Relaxed surfaces of LaCaGa3OS6 (Cmm2)

Miller indices refer to the conventional cell with roughly a = 13.2 Å, b = 13.2 Å, c = 6.1 Å. A slab's termination, or an adsorbate's site, needn't be the most stable one. Unless it was free, the lattice is the bulk crystal's, which may come from another functional.

A (010) slab (4 Ca, 12 Ga, 4 La, 4 O and 24 S atoms), relaxed in r2SCAN:
48
Lattice="6.0537 0 0 0 13.1713 0 0 0 30.194" pbc="T T F"
S 4.788 12.221 8.089
S 4.478 8.446 9.175
Ga 5.348 10.512 9.286
La 2.935 0.063 9.884
S 1.511 2.532 9.92
S 1.759 6.423 10.025
S 1.479 10.497 9.982
Ga 5.807 7.053 10.285
Ga 0.531 1.653 11.694
O 4.748 6.49 11.701
Ca 3.044 8.345 11.739
S 4.397 11.228 11.706
Ca 2.907 4.455 11.808
S 4.364 1.676 11.883
Ga 0.573 11.404 11.868
O 1.41 13.096 11.93
Ga 5.601 6.449 13.392
S 1.523 2.56 13.552
S 1.746 6.473 13.594
S 1.583 10.399 13.591
La 2.978 13.109 13.894
S 4.538 4.713 14.398
S 4.56 8.245 14.354
Ga 0.003 3.181 15.092
Ga 0.003 9.767 15.102
S 4.56 1.659 15.84
S 4.538 11.298 15.796
La 2.978 6.524 16.3
S 1.583 3.813 16.603
S 1.523 9.145 16.642
S 1.746 13.059 16.6
Ga 5.601 13.035 16.802
Ga 0.573 4.818 18.326
O 1.41 6.51 18.264
S 4.364 8.262 18.311
Ca 2.907 11.04 18.386
Ca 3.044 1.759 18.455
S 4.397 4.642 18.488
Ga 0.531 8.239 18.5
O 4.748 13.076 18.493
Ga 5.807 0.467 19.91
S 1.479 3.911 20.212
S 1.759 13.009 20.169
La 2.935 6.649 20.31
S 1.511 9.117 20.274
Ga 5.348 3.926 20.908
S 4.478 1.86 21.019
S 4.788 5.636 22.105

A (221) slab (6 Ca, 18 Ga, 6 La, 6 O and 36 S atoms), relaxed in r2SCAN with the first 26 atoms held:
72
Lattice="9.3256 0 0 0.0241 15.2825 0 0 0 27.179" pbc="T T F"
S 8.076 4.153 11.514
S 8.694 7.884 12.048
S 3.414 8.273 11.971
S 7.775 11.616 12.186
Ga 5.841 12.806 12.407
La 7.869 1.45 12.847
O 4.675 11.392 12.786
Ga 8.137 5.862 12.907
Ca 6.033 9.282 12.88
S 1.575 10.869 13.156
S 0.656 14.579 13.277
S 1.25 2.624 13.499
Ga 4.663 4.794 13.59
Ga 9.338 12.436 13.59
S 5.936 14.604 13.672
S 5.271 2.646 13.91
S 6.22 6.379 14.003
La 1.456 8.018 14.239
Ga 3.508 11.386 14.25
Ca 3.292 0.458 14.416
O 9.326 5.851 14.404
Ga 1.189 4.407 14.796
S 3.105 5.598 15.016
S 4.055 9.352 15.125
S 8.076 8.949 15.208
S 3.414 13.069 15.665
S 8.066 14.45 8.051
S 8.823 3.064 8.308
S 7.927 6.95 8.362
Ga 8.254 1.056 9.109
Ga 6.181 7.963 9.186
S 0.86 9.84 9.273
La 8.259 12.004 9.326
Ca 6.473 4.659 9.378
S 1.66 6.063 9.455
O 5.072 6.567 9.462
Ga 0.2 7.793 9.818
S 5.869 9.996 9.797
S 1.478 13.045 9.965
S 5.287 13.168 10.182
S 6.279 1.676 10.257
Ga 4.904 0.007 10.528
La 1.274 3.279 10.499
Ga 3.561 6.557 10.561
O 0.006 1.05 10.759
Ca 3.143 10.874 10.762
Ga 1.223 14.878 11.1
S 3.065 0.923 11.301
S 4.02 4.487 11.422
S 8.727 12.745 15.761
S 7.685 0.979 15.883
Ga 5.799 2.292 16.111
O 4.644 0.883 16.481
La 7.747 6.315 16.519
Ga 8.199 10.696 16.609
Ga 0.158 1.938 16.679
Ca 5.775 14.017 16.708
S 1.589 0.33 16.871
S 0.548 4.065 16.98
S 6.145 4.115 17.255
S 1.249 7.265 17.327
Ga 4.911 9.488 17.327
O 0.395 10.668 17.745
S 6.325 11.214 17.704
Ca 3.665 5.163 17.838
La 1.753 12.754 17.822
S 5.51 7.426 17.903
Ga 1.533 9.285 18.001
Ga 3.549 0.956 18.091
S 3.272 10.32 18.801
S 3.985 14.168 18.918
S 3.295 2.817 19.136

A (100) slab (4 Ca, 12 Ga, 4 La, 4 O and 24 S atoms), relaxed in r2SCAN with the first 16 atoms held:
48
Lattice="6.0537 0 0 0 13.2053 0 0 0 28.8113" pbc="T T F"
Ga 0.428 0 12.796
S 4.277 0 12.882
S 4.546 3.976 12.868
S 4.546 9.23 12.868
Ca 3.121 6.603 13.037
S 1.505 1.747 13.759
S 1.505 11.459 13.759
Ga 6.052 3.301 14.406
Ga 6.052 9.904 14.406
S 1.505 4.856 15.053
S 1.505 8.349 15.053
Ca 3.121 0 15.775
S 4.546 2.627 15.943
S 4.277 6.603 15.929
S 4.546 10.578 15.943
Ga 0.428 6.603 16.015
S 1.621 11.344 8.4
S 1.593 2.05 8.646
Ga 5.604 10.84 8.769
S 4.518 3.978 9.249
S 4.461 9.049 9.204
S 4.614 12.762 9.249
Ga 0.823 0.183 9.327
Ca 3.102 6.293 9.524
La 2.96 2.21 11.036
Ga 5.529 4.857 11.005
S 1.708 8.374 11.019
Ga 5.578 8.21 11.12
O 1.42 13.105 11.13
O 4.677 6.584 11.151
La 2.887 11.147 11.195
S 1.668 4.845 11.307
S 1.668 11.448 17.504
La 2.887 4.544 17.617
Ga 5.578 1.607 17.691
O 1.42 6.502 17.681
O 4.677 13.187 17.66
S 1.708 1.772 17.792
La 2.96 8.812 17.775
Ga 5.529 11.459 17.806
Ca 3.102 12.895 19.287
Ga 0.823 6.785 19.484
S 4.461 2.447 19.607
S 4.614 6.16 19.563
S 4.518 10.58 19.563
Ga 5.604 4.237 20.043
S 1.593 8.653 20.165
S 1.621 4.741 20.411

A (131) slab (6 Ca, 18 Ga, 6 La, 6 O and 36 S atoms), relaxed in r2SCAN with the first 27 atoms held:
72
Lattice="11.1182 0 0 -4.5056 13.7779 0 0 0 25.7739" pbc="T T F"
Ga 7.206 1.868 11.008
S 2.391 13.413 11.08
S 1.281 3.99 11.257
S 3.586 7.023 11.528
S 7.092 8.655 11.746
S 4.47 10.736 11.997
Ga -1.817 8.172 12.051
S 3.377 1.292 12.18
S -3.156 12.351 12.199
Ca -0.045 12.151 12.279
Ga 2.532 5.285 12.531
La 0.384 1.421 12.57
S -1.946 5.978 12.662
Ga 6.601 10.625 12.726
La 6.123 5.958 12.795
S 6.72 2.99 12.908
Ga 3.436 12.55 12.915
Ca 2.234 9.218 13.282
Ga 4.526 2.718 13.409
S -0.701 9.503 13.402
O 4.021 4.56 13.484
O 1.973 11.681 13.696
S 9.216 0.154 14.058
S 1.511 6.345 14.255
Ga -0.616 5.605 14.444
S -0.926 3.373 14.517
S 4.577 7.727 14.694
S 9 0.066 7.984
S 0.337 3.104 7.959
S 3.789 4.935 8.286
S 4.567 8.663 8.393
S 1.066 6.95 8.602
S 6.834 11.202 8.877
Ga 10.366 1.44 8.989
Ga 5.772 4.455 9.052
Ca 7.32 8.558 9.078
S 5.838 2.283 9.22
Ga 3.321 7.007 9.182
La 4.032 11.45 9.196
S -1.007 13.157 9.314
La 2.669 2.112 9.362
Ca -0.827 4.939 9.742
S 7.298 5.779 9.848
Ga 0.307 8.592 9.8
Ga -3.081 12.751 9.92
O 0.703 0.775 10.121
O -1.422 8.226 10.221
S 1.417 10.237 10.617
S 9.341 2.523 10.818
S 6.953 10.804 14.976
S -0.676 12.26 15.338
S 1.059 0.576 15.416
Ga 3.208 0.585 15.529
Ga 1.62 11.921 15.542
Ca 7.887 2.027 15.716
S 4.63 2.238 15.684
S 6.594 4.88 15.785
Ga 5.857 9.072 15.952
La -1.684 9.524 15.965
La 3.452 5.112 16.089
S 1.37 9.679 16.192
Ga 7.874 6.48 16.373
Ga 0.009 2.459 16.456
S -1.06 6.631 16.465
O 7.468 8.243 16.523
Ca 5.245 13.089 16.626
S 2.536 13.329 16.897
O 9.671 1.501 16.972
Ga 3.1 8.804 17.344
S 1.473 3.726 17.431
S 4.824 10.18 17.625
S 3.035 6.871 18.219

A (201) slab (6 Ca, 18 Ga, 6 La, 6 O and 36 S atoms), relaxed in r2SCAN with the first 24 atoms held:
72
Lattice="11.1182 0 0 3.276 10.6246 0 0 0 28.424" pbc="T T F"
O 4.619 3.41 12.277
Ca 6.637 4.899 12.391
Ga 9.868 7.284 12.424
S 9.749 5.024 12.566
S 7.674 7.835 12.566
Ga 5.114 1.727 12.932
Ga 3.157 4.378 12.932
S 13.114 9.679 13.138
S 7.322 2.139 13.326
S 4.202 6.367 13.326
Ca 1.062 0.784 14.244
O 10.373 7.656 14.229
S 3.997 0.737 14.549
S 1.882 3.602 14.549
Ga 11.862 8.756 14.703
S 7.721 5.699 15.2
S 9.944 2.398 15.407
La 10.714 5.352 15.419
La 8.271 8.661 15.419
S 5.222 8.796 15.407
Ga 7.813 1.664 15.475
Ga 3.892 6.976 15.475
S 12.883 7.338 16.147
S 10.808 10.149 16.147
S 13.2 7.376 8.044
S 10.938 10.44 8.044
O 8.143 6.011 8.223
Ga 12.827 9.468 8.262
Ca 10.138 7.483 8.354
S 2.167 1.599 8.739
S 10.744 4.49 8.784
S 7.456 8.944 8.784
Ga 8.589 4.398 8.928
Ga 6.733 6.911 8.928
O 13.706 10.116 9.801
Ca 4.164 3.073 9.948
S 7.217 3.14 9.984
S 5.127 5.971 9.984
Ga 0.884 0.653 10.171
S 11.069 8.17 10.833
La 8.352 0.504 10.912
La 2.943 7.833 10.912
S 5.299 0.594 10.965
Ga 11.145 4.075 10.991
S 2.129 4.889 10.965
Ga 7.178 9.45 10.991
S 10.85 1.961 11.688
S 5.071 9.79 11.688
O 1.346 0.994 16.816
Ca 3.335 2.462 16.949
S 6.352 2.582 16.905
Ga 6.565 4.846 16.867
S 4.339 5.309 16.905
Ga 10.951 1.936 17.432
Ga 5.076 9.894 17.432
S 12.037 3.963 17.798
S 9.755 7.2 17.758
S 7.333 10.335 17.798
O 7.008 5.173 18.664
Ca 12.189 8.997 18.679
S 9.579 1.146 18.926
S 3.918 8.816 18.926
Ga 8.43 6.223 19.306
La 7.227 2.677 19.628
Ga 11.483 5.133 19.615
La 4.688 6.118 19.628
Ga 8.289 9.461 19.615
S 4.572 3.374 19.873
S 12.901 6.61 20.277
S 10.117 10.38 20.277
S 9.514 4.673 20.571
S 7.269 7.715 20.571

A (311) slab (6 Ca, 18 Ga, 6 La, 6 O and 36 S atoms), relaxed in r2SCAN with the first 27 atoms held:
72
Lattice="11.1182 0 0 4.546 13.7972 0 0 0 25.7406" pbc="T T F"
S 5.218 7.334 11.057
Ga 11.15 9.468 11.307
S 10.869 11.71 11.252
S 13.281 8.75 11.48
S 5.332 1.127 11.684
O 2.591 3.394 12.064
S 11.058 5.56 12.35
O 4.66 10.524 12.276
La 2.932 5.959 12.445
Ga 5.154 12.329 12.352
Ga 4.081 2.506 12.867
Ca 6.678 9.152 12.865
S 7.362 12.066 12.859
Ga 7.229 4.44 13.023
S 9.789 9.09 13.072
Ga 14.315 9.82 13.209
Ca 12.221 13.645 13.29
S 8.559 2.696 13.546
La 11.608 2.827 13.515
S 15.155 13.788 13.563
Ga 9.908 6.906 13.667
S 5.101 4.315 13.776
S 7.714 6.43 13.98
S 4.242 8.065 14.225
S 13.04 11.076 14.489
S 3.027 1.655 14.684
Ga 7.853 13.21 14.739
S 3.64 8.282 7.548
S 5.439 4.915 8.115
S 13.297 11.467 8.227
Ga 3.755 6.388 8.425
S 3.234 1.766 8.919
O 10.351 13.63 8.87
La 6.049 2.09 9.147
O 8.1 6.833 9.245
S 10.7 8.461 9.302
Ga 8.517 8.583 9.386
Ga 11.907 12.582 9.371
S 2.024 5.428 9.585
Ca 4.072 9.966 9.685
Ca 10.024 5.685 9.817
Ga 6.521 6.021 9.794
S 7.191 10.188 9.871
S 5.297 12.848 10.063
La 8.47 12.927 10.093
Ga 2.188 3.22 10.192
Ga 10.469 0.709 10.258
S 11.047 2.838 10.368
S 8.314 0.676 10.469
S 7.567 4.253 10.775
S 10.022 12.663 14.89
S 2.1 4.871 15.107
O 10.319 6.849 15.544
O 8.015 0.522 15.722
Ga 8.724 2.267 15.812
Ga 12.066 6.482 15.933
La 10.903 10.208 16.039
S 7.994 9.333 16.091
S 10.875 2.093 16.234
Ca 14.398 12.98 16.269
Ga 4.019 8.108 16.546
S 6.449 12.826 16.489
Ca 4.798 3.569 16.561
Ga 6.391 10.677 16.728
La 8.008 6.453 16.77
Ga 11.065 13.747 16.785
S 7.581 3.817 16.948
S 12.853 8.085 17.164
S 5.25 6.403 17.287
S 4.417 10.144 17.47
S 5.137 1.247 17.802
S 12.045 11.95 17.789
